Relaxed crystal structures

Cu2MnAl (Fm-3m), relaxed in PBEsol:
{"group": "Fm-3m", "cell": {"a": 5.842}, "sites": [["Mn", "4a", 0, 0, 0], ["Al", "4b", 0.5, 0.5, 0.5], ["Cu", "8c", 0.25, 0.25, 0.25]]}

Mn3Ni4Al (I4/mmm), relaxed in PBEsol:
{"group": "I4/mmm", "cell": {"a": 5.096, "c": 6.973}, "sites": [["Mn", "2a", 0, 0, 0], ["Mn", "4c", 0, 0.5, 0], ["Ni", "8f", 0.25, 0.25, 0.25], ["Al", "2b", 0, 0, 0.5]]}

Mn2RuPt (I4/mmm), relaxed in r2SCAN:
{"group": "I4/mmm", "cell": {"a": 3.919, "c": 7.2}, "sites": [["Mn", "4d", 0, 0.5, 0.25], ["Ru", "2a", 0, 0, 0], ["Pt", "2b", 0, 0, 0.5]]}

Mn2FePt (Immm), relaxed in r2SCAN:
{"group": "Immm", "cell": {"a": 3.777, "b": 3.877, "c": 7.521}, "sites": [["Mn", "4i", 0, 0, 0.2462], ["Fe", "2b", 0, 0.5, 0.5], ["Pt", "2d", 0.5, 0, 0.5]]}

Mn3Ni4Al (P4/mmm), relaxed in r2SCAN:
{"group": "P4/mmm", "cell": {"a": 4.015, "c": 6.071}, "sites": [["Al", "1a", 0, 0, 0], ["Mn", "1b", 0, 0, 0.5], ["Mn", "1c", 0.5, 0.5, 0], ["Mn", "1d", 0.5, 0.5, 0.5], ["Ni", "4i", 0, 0.5, 0.2478]]}

Mn3Ni4Al (P4/mmm), relaxed in r2SCAN:
{"group": "P4/mmm", "cell": {"a": 2.903, "c": 11.629}, "sites": [["Al", "1a", 0, 0, 0], ["Mn", "1b", 0, 0, 0.5], ["Mn", "2g", 0, 0, 0.2468], ["Ni", "2h", 0.5, 0.5, 0.1202], ["Ni", "2h", 0.5, 0.5, 0.3733]]}

Mn3Ni4Al (R-3m), relaxed in r2SCAN:
{"group": "R-3m", "cell": {"a": 4.1, "c": 20.159}, "sites": [["Al", "3a", 0, 0, 0], ["Mn", "3b", 0, 0, 0.5], ["Mn", "6c", 0, 0, 0.2507], ["Ni", "6c", 0, 0, 0.1249], ["Ni", "6c", 0, 0, 0.3748]]}
